Relaxed structures from a DFT study of H at the (11-22)[1-100] symmetric tilt grain boundary in hcp Ru

They can include metastable forms and reference structures, such as a clean host or a free molecule. Learned potentials proposed many of the starting structures, and made any amorphous part.

A periodic cell (HRu176), relaxed in r2SCAN with the first 24 atoms held:
177
Lattice="9.3673 5.0477 0 0 10.0955 0 0 0 25.3809" pbc="T T T"
Ru 0.763 2.331 0
Ru 1.579 4.855 0
Ru 6.263 4.855 0
Ru 0.763 7.378 0
Ru 5.446 7.378 0
Ru 1.579 9.902 0
Ru 6.263 9.902 0
Ru 5.446 12.426 0
Ru 3.11 3.063 1.249
Ru 3.916 5.587 1.249
Ru 8.599 5.587 1.249
Ru 3.11 8.111 1.249
Ru 7.793 8.111 1.249
Ru 3.916 10.635 1.249
Ru 8.599 10.635 1.249
Ru 7.793 13.159 1.249
Ru 3.11 3.063 24.132
Ru 3.916 5.587 24.132
Ru 8.599 5.587 24.132
Ru 3.11 8.111 24.132
Ru 7.793 8.111 24.132
Ru 3.916 10.635 24.132
Ru 8.599 10.635 24.132
Ru 7.793 13.159 24.132
Ru 1.579 1.249 2.321
Ru 0.762 3.771 2.324
Ru 5.446 3.771 2.324
Ru 1.579 6.296 2.321
Ru 6.263 6.297 2.321
Ru 0.762 8.819 2.324
Ru 5.446 8.819 2.324
Ru 6.263 11.344 2.322
Ru 3.118 4.496 3.505
Ru 7.802 4.496 3.505
Ru 3.906 7.018 3.503
Ru 8.59 7.018 3.503
Ru 3.119 9.543 3.504
Ru 7.802 9.543 3.505
Ru 3.907 12.066 3.503
Ru 8.59 12.066 3.503
Ru 1.561 2.691 4.622
Ru 0.782 5.216 4.622
Ru 5.465 5.216 4.622
Ru 1.561 7.739 4.621
Ru 6.245 7.739 4.622
Ru 0.782 10.264 4.622
Ru 5.466 10.264 4.623
Ru 6.245 12.786 4.622
Ru 3.905 3.429 5.782
Ru 3.122 5.954 5.782
Ru 7.806 5.955 5.783
Ru 3.905 8.477 5.78
Ru 8.589 8.477 5.781
Ru 3.122 11.002 5.781
Ru 7.806 11.002 5.783
Ru 8.589 13.525 5.78
Ru 0.78 1.616 6.905
Ru 1.563 4.14 6.903
Ru 6.247 4.139 6.904
Ru 0.779 6.664 6.904
Ru 5.463 6.665 6.905
Ru 1.563 9.187 6.902
Ru 6.247 9.188 6.904
Ru 5.464 11.712 6.906
Ru 3.126 2.355 8.066
Ru 3.905 4.878 8.061
Ru 8.586 4.877 8.064
Ru 3.125 7.404 8.063
Ru 7.807 7.402 8.066
Ru 3.903 9.925 8.063
Ru 8.587 9.925 8.063
Ru 7.809 12.451 8.063
Ru 0.776 3.074 9.181
Ru 5.462 3.075 9.185
Ru 1.565 5.601 9.177
Ru 6.25 5.598 9.182
Ru 0.779 8.123 9.182
Ru 5.461 8.122 9.184
Ru 1.566 10.642 9.18
Ru 6.251 10.646 9.182
Ru 3.119 3.804 10.336
Ru 3.929 6.325 10.363
Ru 8.607 6.321 10.363
Ru 3.108 8.843 10.367
Ru 7.79 8.847 10.367
Ru 3.926 11.363 10.36
Ru 8.604 11.376 10.361
Ru 7.79 13.893 10.368
Ru 1.562 1.954 11.431
Ru 0.744 4.519 11.432
Ru 5.463 4.508 11.443
Ru 1.574 7.034 11.441
Ru 6.262 7.031 11.44
Ru 0.767 9.549 11.44
Ru 5.456 9.555 11.441
Ru 6.263 12.076 11.44
H 2.362 3.625 12.155
Ru 3.943 2.692 12.705
Ru 7.791 5.238 12.692
Ru 3.125 5.265 12.71
Ru 3.929 7.768 12.692
Ru 8.604 7.758 12.697
Ru 3.108 10.28 12.693
Ru 7.794 10.285 12.693
Ru 8.605 12.808 12.694
Ru 5.457 4.51 13.945
Ru 1.575 7.036 13.943
Ru 6.266 7.034 13.943
Ru 0.77 9.553 13.94
Ru 5.455 9.556 13.941
Ru 6.265 12.081 13.945
Ru 1.577 1.973 13.954
Ru 0.759 4.514 13.953
Ru 3.108 3.799 15.028
Ru 3.928 6.324 15.024
Ru 8.609 6.322 15.02
Ru 3.108 8.844 15.018
Ru 7.792 8.846 15.018
Ru 3.927 11.369 15.021
Ru 8.611 11.373 15.022
Ru 7.793 13.892 15.018
Ru 0.779 3.077 16.201
Ru 5.463 3.076 16.198
Ru 1.569 5.601 16.203
Ru 6.252 5.6 16.201
Ru 0.78 8.124 16.2
Ru 5.462 8.124 16.2
Ru 1.567 10.648 16.199
Ru 6.252 10.647 16.2
Ru 3.125 2.356 17.316
Ru 3.906 4.88 17.317
Ru 8.589 4.88 17.317
Ru 3.125 7.405 17.318
Ru 7.808 7.404 17.317
Ru 3.905 9.927 17.319
Ru 8.589 9.928 17.318
Ru 7.809 12.452 17.317
Ru 0.781 1.618 18.478
Ru 1.564 4.142 18.479
Ru 6.248 4.142 18.477
Ru 0.781 6.667 18.478
Ru 5.465 6.667 18.478
Ru 1.565 9.19 18.48
Ru 6.248 9.19 18.478
Ru 5.465 11.714 18.477
Ru 3.907 3.429 19.599
Ru 3.124 5.954 19.599
Ru 7.807 5.954 19.599
Ru 3.907 8.478 19.6
Ru 8.591 8.477 19.6
Ru 3.124 11.002 19.6
Ru 7.807 11.002 19.599
Ru 8.591 13.525 19.6
Ru 1.563 2.691 20.761
Ru 0.782 5.216 20.76
Ru 5.466 5.216 20.759
Ru 1.563 7.739 20.762
Ru 6.247 7.739 20.761
Ru 0.782 10.264 20.76
Ru 5.466 10.264 20.76
Ru 6.247 12.787 20.761
Ru 3.12 4.497 21.876
Ru 7.803 4.497 21.876
Ru 3.909 7.02 21.877
Ru 8.592 7.02 21.878
Ru 3.12 9.545 21.877
Ru 7.804 9.545 21.876
Ru 3.909 12.068 21.877
Ru 8.592 12.068 21.878
Ru 1.58 1.25 23.058
Ru 0.763 3.773 23.057
Ru 5.446 3.773 23.057
Ru 1.58 6.298 23.058
Ru 6.264 6.298 23.058
Ru 0.762 8.82 23.057
Ru 5.446 8.821 23.057
Ru 6.264 11.346 23.058

A periodic cell (HRu176), relaxed in r2SCAN with the first 24 atoms held:
177
Lattice="9.3673 5.0477 0 0 10.0955 0 0 0 25.3809" pbc="T T T"
Ru 0.763 2.331 0
Ru 1.579 4.855 0
Ru 6.263 4.855 0
Ru 0.763 7.378 0
Ru 5.446 7.378 0
Ru 1.579 9.902 0
Ru 6.263 9.902 0
Ru 5.446 12.426 0
Ru 3.11 3.063 1.249
Ru 3.916 5.587 1.249
Ru 8.599 5.587 1.249
Ru 3.11 8.111 1.249
Ru 7.793 8.111 1.249
Ru 3.916 10.635 1.249
Ru 8.599 10.635 1.249
Ru 7.793 13.159 1.249
Ru 3.11 3.063 24.132
Ru 3.916 5.587 24.132
Ru 8.599 5.587 24.132
Ru 3.11 8.111 24.132
Ru 7.793 8.111 24.132
Ru 3.916 10.635 24.132
Ru 8.599 10.635 24.132
Ru 7.793 13.159 24.132
Ru 1.579 1.249 2.321
Ru 0.763 3.772 2.324
Ru 5.446 3.772 2.324
Ru 1.58 6.297 2.322
Ru 6.263 6.297 2.322
Ru 0.762 8.819 2.324
Ru 5.446 8.819 2.324
Ru 6.263 11.344 2.321
Ru 3.119 4.496 3.505
Ru 7.802 4.496 3.505
Ru 3.907 7.019 3.503
Ru 8.591 7.019 3.503
Ru 3.119 9.544 3.504
Ru 7.803 9.544 3.505
Ru 3.907 12.066 3.503
Ru 8.591 12.066 3.503
Ru 1.562 2.691 4.622
Ru 0.783 5.217 4.622
Ru 5.466 5.217 4.623
Ru 1.562 7.74 4.621
Ru 6.246 7.739 4.622
Ru 0.782 10.265 4.622
Ru 5.466 10.265 4.623
Ru 6.246 12.787 4.622
Ru 3.906 3.429 5.782
Ru 3.123 5.955 5.782
Ru 7.807 5.955 5.783
Ru 3.906 8.478 5.78
Ru 8.59 8.478 5.781
Ru 3.123 11.003 5.782
Ru 7.807 11.002 5.782
Ru 8.59 13.526 5.781
Ru 0.781 1.617 6.905
Ru 1.564 4.14 6.903
Ru 6.248 4.14 6.904
Ru 0.781 6.666 6.905
Ru 5.465 6.665 6.905
Ru 1.565 9.188 6.902
Ru 6.248 9.188 6.903
Ru 5.465 11.713 6.905
Ru 3.126 2.356 8.065
Ru 3.904 4.878 8.064
Ru 8.588 4.878 8.063
Ru 3.126 7.404 8.063
Ru 7.809 7.404 8.064
Ru 3.904 9.925 8.062
Ru 8.588 9.926 8.063
Ru 7.809 12.452 8.064
Ru 0.78 3.078 9.182
Ru 5.465 3.076 9.184
Ru 1.569 5.601 9.178
Ru 6.252 5.6 9.181
Ru 0.781 8.125 9.182
Ru 5.463 8.125 9.183
Ru 1.567 10.648 9.183
Ru 6.252 10.647 9.182
Ru 3.108 3.8 10.356
Ru 3.928 6.324 10.358
Ru 8.609 6.323 10.363
Ru 3.109 8.845 10.366
Ru 7.792 8.847 10.366
Ru 3.927 11.37 10.362
Ru 8.61 11.373 10.36
Ru 7.793 13.893 10.367
Ru 1.575 1.972 11.427
Ru 0.76 4.514 11.427
Ru 5.457 4.51 11.437
Ru 1.573 7.035 11.438
Ru 6.264 7.033 11.438
Ru 0.77 9.553 11.441
Ru 5.456 9.556 11.441
Ru 6.263 12.079 11.437
Ru 3.943 2.692 12.681
Ru 7.792 5.238 12.691
Ru 3.126 5.265 12.674
Ru 3.929 7.769 12.693
Ru 8.604 7.758 12.689
Ru 3.108 10.28 12.69
Ru 7.795 10.285 12.691
Ru 8.606 12.808 12.691
H 2.361 3.627 13.227
Ru 0.744 4.519 13.949
Ru 5.463 4.508 13.939
Ru 1.576 7.035 13.94
Ru 6.264 7.033 13.942
Ru 0.767 9.549 13.941
Ru 5.456 9.556 13.94
Ru 6.264 12.078 13.942
Ru 1.565 1.956 13.951
Ru 3.12 3.804 15.049
Ru 3.929 6.324 15.019
Ru 8.607 6.32 15.02
Ru 3.108 8.842 15.018
Ru 7.79 8.846 15.017
Ru 3.927 11.362 15.022
Ru 8.605 11.376 15.021
Ru 7.79 13.892 15.016
Ru 0.775 3.074 16.202
Ru 5.461 3.075 16.198
Ru 1.565 5.6 16.205
Ru 6.25 5.598 16.2
Ru 0.778 8.122 16.2
Ru 5.46 8.122 16.199
Ru 1.566 10.642 16.202
Ru 6.251 10.646 16.2
Ru 3.125 2.356 17.315
Ru 3.906 4.88 17.32
Ru 8.588 4.879 17.317
Ru 3.124 7.405 17.317
Ru 7.807 7.403 17.315
Ru 3.904 9.927 17.318
Ru 8.588 9.927 17.318
Ru 7.808 12.452 17.318
Ru 0.78 1.617 18.478
Ru 1.563 4.141 18.479
Ru 6.247 4.141 18.477
Ru 0.779 6.665 18.478
Ru 5.464 6.666 18.477
Ru 1.564 9.189 18.48
Ru 6.247 9.19 18.478
Ru 5.464 11.713 18.477
Ru 3.906 3.429 19.599
Ru 3.123 5.953 19.599
Ru 7.806 5.954 19.599
Ru 3.906 8.477 19.6
Ru 8.59 8.477 19.599
Ru 3.123 11.001 19.601
Ru 7.806 11.001 19.599
Ru 8.59 13.525 19.601
Ru 1.562 2.691 20.761
Ru 0.781 5.215 20.76
Ru 5.465 5.215 20.76
Ru 1.562 7.739 20.762
Ru 6.246 7.739 20.76
Ru 0.781 10.263 20.76
Ru 5.465 10.263 20.759
Ru 6.246 12.787 20.761
Ru 3.12 4.497 21.876
Ru 7.803 4.497 21.876
Ru 3.908 7.02 21.877
Ru 8.592 7.019 21.877
Ru 3.12 9.545 21.877
Ru 7.803 9.544 21.876
Ru 3.908 12.067 21.877
Ru 8.592 12.068 21.877
Ru 1.58 1.25 23.058
Ru 0.762 3.773 23.057
Ru 5.446 3.773 23.057
Ru 1.58 6.298 23.058
Ru 6.264 6.298 23.058
Ru 0.762 8.82 23.057
Ru 5.446 8.82 23.057
Ru 6.264 11.346 23.058

A periodic cell (HRu176), relaxed in r2SCAN with the first 24 atoms held:
177
Lattice="9.3673 5.0477 0 0 10.0955 0 0 0 25.3809" pbc="T T T"
Ru 0.763 2.331 0
Ru 1.579 4.855 0
Ru 6.263 4.855 0
Ru 0.763 7.378 0
Ru 5.446 7.378 0
Ru 1.579 9.902 0
Ru 6.263 9.902 0
Ru 5.446 12.426 0
Ru 3.11 3.063 1.249
Ru 3.916 5.587 1.249
Ru 8.599 5.587 1.249
Ru 3.11 8.111 1.249
Ru 7.793 8.111 1.249
Ru 3.916 10.635 1.249
Ru 8.599 10.635 1.249
Ru 7.793 13.159 1.249
Ru 3.11 3.063 24.132
Ru 3.916 5.587 24.132
Ru 8.599 5.587 24.132
Ru 3.11 8.111 24.132
Ru 7.793 8.111 24.132
Ru 3.916 10.635 24.132
Ru 8.599 10.635 24.132
Ru 7.793 13.159 24.132
Ru 1.579 1.249 2.321
Ru 0.763 3.771 2.324
Ru 5.446 3.771 2.324
Ru 1.579 6.297 2.321
Ru 6.263 6.296 2.321
Ru 0.762 8.819 2.324
Ru 5.446 8.819 2.324
Ru 6.263 11.344 2.321
Ru 3.119 4.496 3.504
Ru 7.803 4.496 3.505
Ru 3.907 7.019 3.503
Ru 8.591 7.018 3.503
Ru 3.119 9.544 3.504
Ru 7.803 9.543 3.504
Ru 3.907 12.066 3.503
Ru 8.59 12.066 3.503
Ru 1.561 2.691 4.622
Ru 0.782 5.217 4.622
Ru 5.466 5.216 4.622
Ru 1.562 7.74 4.621
Ru 6.245 7.739 4.621
Ru 0.783 10.265 4.623
Ru 5.466 10.264 4.621
Ru 6.245 12.786 4.622
Ru 3.906 3.43 5.78
Ru 3.123 5.954 5.782
Ru 7.807 5.955 5.782
Ru 3.905 8.476 5.778
Ru 8.589 8.478 5.781
Ru 3.124 11.002 5.782
Ru 7.807 11.002 5.782
Ru 8.59 13.525 5.781
Ru 0.78 1.617 6.907
Ru 1.564 4.14 6.902
Ru 6.249 4.142 6.901
Ru 0.782 6.664 6.904
Ru 5.465 6.666 6.904
Ru 1.564 9.187 6.903
Ru 6.247 9.188 6.903
Ru 5.465 11.713 6.906
Ru 3.122 2.355 8.057
Ru 3.902 4.88 8.059
Ru 8.586 4.878 8.062
Ru 3.125 7.404 8.064
Ru 7.807 7.403 8.065
Ru 3.904 9.925 8.065
Ru 8.589 9.925 8.064
Ru 7.809 12.45 8.065
Ru 0.78 3.076 9.184
Ru 5.478 3.079 9.16
Ru 1.566 5.601 9.179
Ru 6.256 5.602 9.18
Ru 0.78 8.123 9.184
Ru 5.464 8.121 9.185
Ru 1.569 10.646 9.184
Ru 6.255 10.638 9.178
Ru 3.905 11.331 10.35
Ru 3.073 3.819 10.355
Ru 3.923 6.326 10.367
Ru 8.609 6.323 10.363
Ru 3.105 8.834 10.37
Ru 7.792 8.845 10.367
Ru 8.61 11.37 10.367
Ru 7.801 13.897 10.365
H 4.642 2.867 10.998
Ru 1.561 1.976 11.443
Ru 0.771 4.506 11.442
Ru 1.574 7.029 11.443
Ru 6.262 7.035 11.442
Ru 5.457 9.55 11.444
Ru 0.768 9.555 11.442
Ru 6.298 12.062 11.448
Ru 5.473 4.538 11.456
Ru 3.905 2.713 12.744
Ru 3.102 5.245 12.701
Ru 7.795 5.242 12.693
Ru 3.923 7.761 12.695
Ru 8.61 7.763 12.694
Ru 3.1 10.282 12.695
Ru 7.793 10.283 12.701
Ru 8.609 12.808 12.693
Ru 1.58 1.985 13.945
Ru 0.768 4.51 13.943
Ru 1.577 7.032 13.944
Ru 6.261 7.033 13.943
Ru 0.771 9.557 13.943
Ru 5.453 9.554 13.941
Ru 5.457 4.516 13.953
Ru 6.263 12.078 13.952
Ru 3.107 3.799 15.025
Ru 3.924 6.325 15.023
Ru 8.605 6.32 15.02
Ru 3.107 8.845 15.02
Ru 7.79 8.844 15.018
Ru 3.925 11.369 15.02
Ru 8.609 11.371 15.021
Ru 7.791 13.894 15.02
Ru 0.777 3.075 16.199
Ru 5.463 3.077 16.201
Ru 1.566 5.599 16.201
Ru 6.252 5.599 16.202
Ru 0.778 8.125 16.199
Ru 5.462 8.124 16.2
Ru 1.567 10.646 16.201
Ru 6.25 10.647 16.2
Ru 3.124 2.356 17.317
Ru 3.905 4.88 17.32
Ru 8.589 4.88 17.318
Ru 3.123 7.404 17.317
Ru 7.808 7.405 17.318
Ru 3.905 9.926 17.322
Ru 8.588 9.928 17.318
Ru 7.808 12.452 17.317
Ru 0.78 1.619 18.478
Ru 1.563 4.142 18.479
Ru 6.248 4.142 18.479
Ru 0.78 6.666 18.478
Ru 5.464 6.667 18.479
Ru 1.563 9.19 18.479
Ru 6.247 9.189 18.479
Ru 5.464 11.713 18.478
Ru 3.906 3.43 19.6
Ru 3.123 5.954 19.6
Ru 7.807 5.954 19.599
Ru 3.906 8.477 19.6
Ru 8.59 8.477 19.6
Ru 3.123 11.001 19.6
Ru 7.807 11.001 19.599
Ru 8.59 13.525 19.6
Ru 1.563 2.692 20.761
Ru 0.781 5.216 20.76
Ru 5.465 5.216 20.76
Ru 1.562 7.74 20.762
Ru 6.246 7.74 20.762
Ru 0.781 10.264 20.76
Ru 5.465 10.264 20.76
Ru 6.246 12.787 20.761
Ru 3.12 4.497 21.877
Ru 7.803 4.497 21.876
Ru 3.908 7.02 21.878
Ru 8.592 7.02 21.878
Ru 3.119 9.545 21.877
Ru 7.803 9.545 21.877
Ru 3.908 12.068 21.878
Ru 8.592 12.068 21.878
Ru 1.58 1.251 23.058
Ru 0.762 3.773 23.057
Ru 5.446 3.773 23.057
Ru 1.58 6.298 23.058
Ru 6.263 6.298 23.058
Ru 0.762 8.821 23.057
Ru 5.446 8.82 23.057
Ru 6.264 11.346 23.058

A periodic cell (HRu176), relaxed in r2SCAN with the first 24 atoms held:
177
Lattice="9.3673 5.0477 0 0 10.0955 0 0 0 25.3809" pbc="T T T"
Ru 0.763 2.331 0
Ru 1.579 4.855 0
Ru 6.263 4.855 0
Ru 0.763 7.378 0
Ru 5.446 7.378 0
Ru 1.579 9.902 0
Ru 6.263 9.902 0
Ru 5.446 12.426 0
Ru 3.11 3.063 1.249
Ru 3.916 5.587 1.249
Ru 8.599 5.587 1.249
Ru 3.11 8.111 1.249
Ru 7.793 8.111 1.249
Ru 3.916 10.635 1.249
Ru 8.599 10.635 1.249
Ru 7.793 13.159 1.249
Ru 3.11 3.063 24.132
Ru 3.916 5.587 24.132
Ru 8.599 5.587 24.132
Ru 3.11 8.111 24.132
Ru 7.793 8.111 24.132
Ru 3.916 10.635 24.132
Ru 8.599 10.635 24.132
Ru 7.793 13.159 24.132
Ru 1.579 1.248 2.32
Ru 0.762 3.771 2.324
Ru 5.447 3.772 2.325
Ru 1.579 6.297 2.321
Ru 6.263 6.297 2.322
Ru 0.762 8.82 2.324
Ru 5.446 8.82 2.324
Ru 6.263 11.345 2.322
Ru 3.119 4.497 3.504
Ru 7.803 4.497 3.506
Ru 3.907 7.019 3.502
Ru 8.59 7.019 3.503
Ru 3.119 9.543 3.503
Ru 7.801 9.544 3.505
Ru 3.906 12.067 3.503
Ru 8.59 12.067 3.503
Ru 1.56 2.693 4.622
Ru 0.78 5.219 4.619
Ru 5.466 5.218 4.622
Ru 1.561 7.74 4.621
Ru 6.244 7.74 4.621
Ru 0.784 10.266 4.623
Ru 5.466 10.265 4.623
Ru 6.247 12.788 4.623
Ru 3.911 3.429 5.774
Ru 3.125 5.957 5.778
Ru 7.805 5.955 5.784
Ru 3.905 8.479 5.782
Ru 8.589 8.477 5.782
Ru 3.123 11.003 5.785
Ru 7.807 11.004 5.783
Ru 8.59 13.526 5.782
Ru 0.775 1.611 6.903
Ru 1.549 4.143 6.875
Ru 6.247 4.142 6.907
Ru 0.776 6.67 6.905
Ru 5.467 6.67 6.904
Ru 1.562 9.188 6.907
Ru 6.248 9.189 6.906
Ru 5.464 11.713 6.908
Ru 3.143 2.32 8.055
Ru 3.937 4.897 8.056
Ru 8.586 4.877 8.067
Ru 3.127 7.409 8.07
Ru 7.807 7.404 8.069
Ru 3.906 9.918 8.068
Ru 8.578 9.93 8.065
Ru 7.807 12.452 8.067
H 2.352 3.971 8.645
Ru 0.745 3.058 9.204
Ru 5.472 3.073 9.192
Ru 1.549 5.634 9.2
Ru 6.251 5.599 9.186
Ru 0.776 8.131 9.188
Ru 5.464 8.125 9.189
Ru 1.564 10.641 9.186
Ru 6.252 10.645 9.189
Ru 3.121 3.793 10.413
Ru 3.928 6.331 10.374
Ru 8.604 6.318 10.373
Ru 3.108 8.848 10.372
Ru 7.791 8.843 10.372
Ru 3.928 11.367 10.371
Ru 8.606 11.37 10.37
Ru 7.789 13.893 10.373
Ru 5.454 4.509 11.447
Ru 1.576 7.035 11.447
Ru 6.26 7.029 11.446
Ru 0.77 9.554 11.447
Ru 5.452 9.556 11.447
Ru 6.257 12.076 11.447
Ru 1.571 1.977 11.456
Ru 0.765 4.51 11.456
Ru 3.926 2.714 12.7
Ru 3.108 5.241 12.697
Ru 7.794 5.241 12.698
Ru 3.924 7.762 12.698
Ru 8.608 7.762 12.7
Ru 3.109 10.286 12.698
Ru 7.791 10.287 12.695
Ru 8.608 12.809 12.697
Ru 1.578 1.983 13.948
Ru 0.77 4.507 13.947
Ru 5.456 4.508 13.945
Ru 1.578 7.03 13.947
Ru 6.262 7.032 13.945
Ru 0.771 9.554 13.946
Ru 5.454 9.556 13.945
Ru 6.261 12.08 13.945
Ru 3.107 3.796 15.02
Ru 3.925 6.322 15.023
Ru 8.609 6.322 15.022
Ru 3.107 8.844 15.02
Ru 7.79 8.844 15.02
Ru 3.924 11.368 15.024
Ru 8.608 11.37 15.021
Ru 7.79 13.891 15.02
Ru 0.779 3.075 16.201
Ru 5.462 3.075 16.201
Ru 1.567 5.598 16.202
Ru 6.251 5.598 16.201
Ru 0.779 8.123 16.201
Ru 5.463 8.122 16.2
Ru 1.567 10.645 16.202
Ru 6.251 10.645 16.201
Ru 3.124 2.355 17.317
Ru 3.905 4.879 17.318
Ru 8.589 4.879 17.319
Ru 3.124 7.403 17.318
Ru 7.808 7.403 17.317
Ru 3.906 9.926 17.319
Ru 8.589 9.927 17.319
Ru 7.808 12.451 17.317
Ru 0.781 1.618 18.478
Ru 1.564 4.141 18.479
Ru 6.248 4.141 18.479
Ru 0.781 6.665 18.479
Ru 5.464 6.665 18.478
Ru 1.564 9.189 18.479
Ru 6.247 9.189 18.479
Ru 5.464 11.713 18.478
Ru 3.906 3.429 19.6
Ru 3.123 5.953 19.599
Ru 7.807 5.953 19.599
Ru 3.907 8.477 19.6
Ru 8.59 8.477 19.6
Ru 3.123 11.001 19.6
Ru 7.807 11.001 19.599
Ru 8.59 13.524 19.6
Ru 1.563 2.691 20.761
Ru 0.782 5.216 20.76
Ru 5.465 5.216 20.76
Ru 1.563 7.739 20.761
Ru 6.247 7.739 20.761
Ru 0.782 10.263 20.76
Ru 5.465 10.263 20.76
Ru 6.247 12.787 20.761
Ru 3.119 4.497 21.877
Ru 7.803 4.497 21.877
Ru 3.908 7.02 21.878
Ru 8.592 7.02 21.878
Ru 3.12 9.545 21.877
Ru 7.803 9.545 21.877
Ru 3.908 12.067 21.878
Ru 8.592 12.068 21.878
Ru 1.58 1.25 23.058
Ru 0.762 3.773 23.057
Ru 5.446 3.773 23.057
Ru 1.58 6.298 23.059
Ru 6.264 6.298 23.058
Ru 0.762 8.82 23.057
Ru 5.446 8.82 23.057
Ru 6.264 11.346 23.058

A periodic cell (HRu176), relaxed in r2SCAN with the first 24 atoms held:
177
Lattice="9.3673 5.0477 0 0 10.0955 0 0 0 25.3809" pbc="T T T"
Ru 0.763 2.331 0
Ru 1.579 4.855 0
Ru 6.263 4.855 0
Ru 0.763 7.378 0
Ru 5.446 7.378 0
Ru 1.579 9.902 0
Ru 6.263 9.902 0
Ru 5.446 12.426 0
Ru 3.11 3.063 1.249
Ru 3.916 5.587 1.249
Ru 8.599 5.587 1.249
Ru 3.11 8.111 1.249
Ru 7.793 8.111 1.249
Ru 3.916 10.635 1.249
Ru 8.599 10.635 1.249
Ru 7.793 13.159 1.249
Ru 3.11 3.063 24.132
Ru 3.916 5.587 24.132
Ru 8.599 5.587 24.132
Ru 3.11 8.111 24.132
Ru 7.793 8.111 24.132
Ru 3.916 10.635 24.132
Ru 8.599 10.635 24.132
Ru 7.793 13.159 24.132
Ru 1.579 1.249 2.321
Ru 0.763 3.771 2.324
Ru 5.446 3.771 2.324
Ru 1.579 6.296 2.321
Ru 6.263 6.297 2.321
Ru 0.762 8.819 2.323
Ru 5.446 8.819 2.324
Ru 6.263 11.344 2.321
Ru 3.119 4.496 3.504
Ru 7.802 4.496 3.504
Ru 3.907 7.019 3.502
Ru 8.591 7.019 3.503
Ru 3.119 9.543 3.504
Ru 7.802 9.544 3.504
Ru 3.907 12.066 3.503
Ru 8.59 12.067 3.502
Ru 1.562 2.691 4.621
Ru 0.782 5.217 4.622
Ru 5.466 5.217 4.622
Ru 1.562 7.739 4.62
Ru 6.245 7.739 4.621
Ru 0.782 10.264 4.621
Ru 5.466 10.264 4.622
Ru 6.245 12.787 4.621
Ru 3.906 3.429 5.781
Ru 3.123 5.955 5.781
Ru 7.806 5.954 5.782
Ru 3.906 8.478 5.78
Ru 8.59 8.477 5.78
Ru 3.123 11.002 5.782
Ru 7.806 11.002 5.782
Ru 8.589 13.526 5.779
Ru 0.78 1.616 6.902
Ru 1.564 4.14 6.901
Ru 6.247 4.14 6.903
Ru 0.78 6.665 6.902
Ru 5.464 6.665 6.905
Ru 1.565 9.186 6.899
Ru 6.248 9.188 6.903
Ru 5.465 11.712 6.905
Ru 3.125 2.355 8.064
Ru 3.905 4.878 8.063
Ru 8.588 4.877 8.063
Ru 3.126 7.405 8.062
Ru 7.81 7.403 8.064
Ru 3.904 9.925 8.062
Ru 8.587 9.926 8.061
Ru 7.808 12.452 8.062
Ru 0.782 3.078 9.179
Ru 5.463 3.076 9.184
Ru 1.571 5.599 9.174
Ru 6.251 5.599 9.182
Ru 0.78 8.123 9.181
Ru 5.462 8.124 9.182
Ru 1.563 10.642 9.175
Ru 6.253 10.647 9.179
Ru 3.116 3.804 10.359
Ru 3.922 6.321 10.361
Ru 8.607 6.319 10.362
Ru 3.109 8.842 10.367
Ru 7.787 8.85 10.36
Ru 3.927 11.37 10.364
Ru 8.599 11.38 10.358
Ru 7.789 13.894 10.368
Ru 1.601 1.952 11.407
Ru 0.763 4.536 11.406
Ru 5.453 4.511 11.44
Ru 1.576 7.034 11.441
Ru 6.265 7.032 11.435
Ru 0.769 9.547 11.441
Ru 5.457 9.555 11.439
Ru 6.257 12.079 11.439
Ru 3.929 2.705 12.692
H 1.051 3.191 12.691
Ru 3.115 5.248 12.692
Ru 7.785 5.234 12.691
Ru 3.932 7.759 12.693
Ru 8.561 7.755 12.692
Ru 3.115 10.278 12.692
Ru 7.788 10.291 12.692
Ru 8.604 12.808 12.692
Ru 5.452 4.511 13.941
Ru 1.578 7.036 13.941
Ru 6.267 7.034 13.947
Ru 0.769 9.548 13.941
Ru 5.456 9.555 13.942
Ru 6.259 12.081 13.943
Ru 1.603 1.954 13.975
Ru 0.763 4.537 13.975
Ru 3.116 3.803 15.025
Ru 3.922 6.32 15.021
Ru 8.608 6.319 15.02
Ru 3.109 8.841 15.017
Ru 7.787 8.849 15.024
Ru 3.928 11.37 15.018
Ru 8.6 11.379 15.024
Ru 7.789 13.893 15.016
Ru 0.781 3.078 16.204
Ru 5.462 3.076 16.199
Ru 1.571 5.599 16.208
Ru 6.251 5.599 16.2
Ru 0.779 8.123 16.201
Ru 5.461 8.124 16.2
Ru 1.563 10.642 16.206
Ru 6.253 10.647 16.203
Ru 3.125 2.356 17.317
Ru 3.906 4.88 17.318
Ru 8.589 4.88 17.318
Ru 3.125 7.405 17.319
Ru 7.809 7.404 17.317
Ru 3.905 9.927 17.319
Ru 8.588 9.928 17.32
Ru 7.808 12.453 17.319
Ru 0.78 1.617 18.481
Ru 1.564 4.142 18.481
Ru 6.247 4.142 18.479
Ru 0.78 6.666 18.48
Ru 5.464 6.666 18.478
Ru 1.565 9.188 18.482
Ru 6.248 9.19 18.479
Ru 5.465 11.713 18.478
Ru 3.907 3.429 19.6
Ru 3.123 5.954 19.6
Ru 7.807 5.954 19.599
Ru 3.907 8.477 19.601
Ru 8.59 8.477 19.6
Ru 3.123 11.001 19.6
Ru 7.807 11.002 19.6
Ru 8.59 13.526 19.602
Ru 1.563 2.691 20.761
Ru 0.782 5.216 20.761
Ru 5.465 5.216 20.76
Ru 1.563 7.74 20.763
Ru 6.247 7.739 20.761
Ru 0.782 10.263 20.761
Ru 5.465 10.263 20.76
Ru 6.246 12.787 20.761
Ru 3.12 4.497 21.877
Ru 7.803 4.497 21.877
Ru 3.909 7.02 21.878
Ru 8.592 7.02 21.878
Ru 3.12 9.545 21.877
Ru 7.803 9.545 21.877
Ru 3.908 12.068 21.878
Ru 8.592 12.068 21.878
Ru 1.58 1.25 23.059
Ru 0.763 3.773 23.058
Ru 5.446 3.773 23.057
Ru 1.58 6.298 23.059
Ru 6.264 6.298 23.058
Ru 0.762 8.82 23.058
Ru 5.446 8.821 23.058
Ru 6.264 11.346 23.058
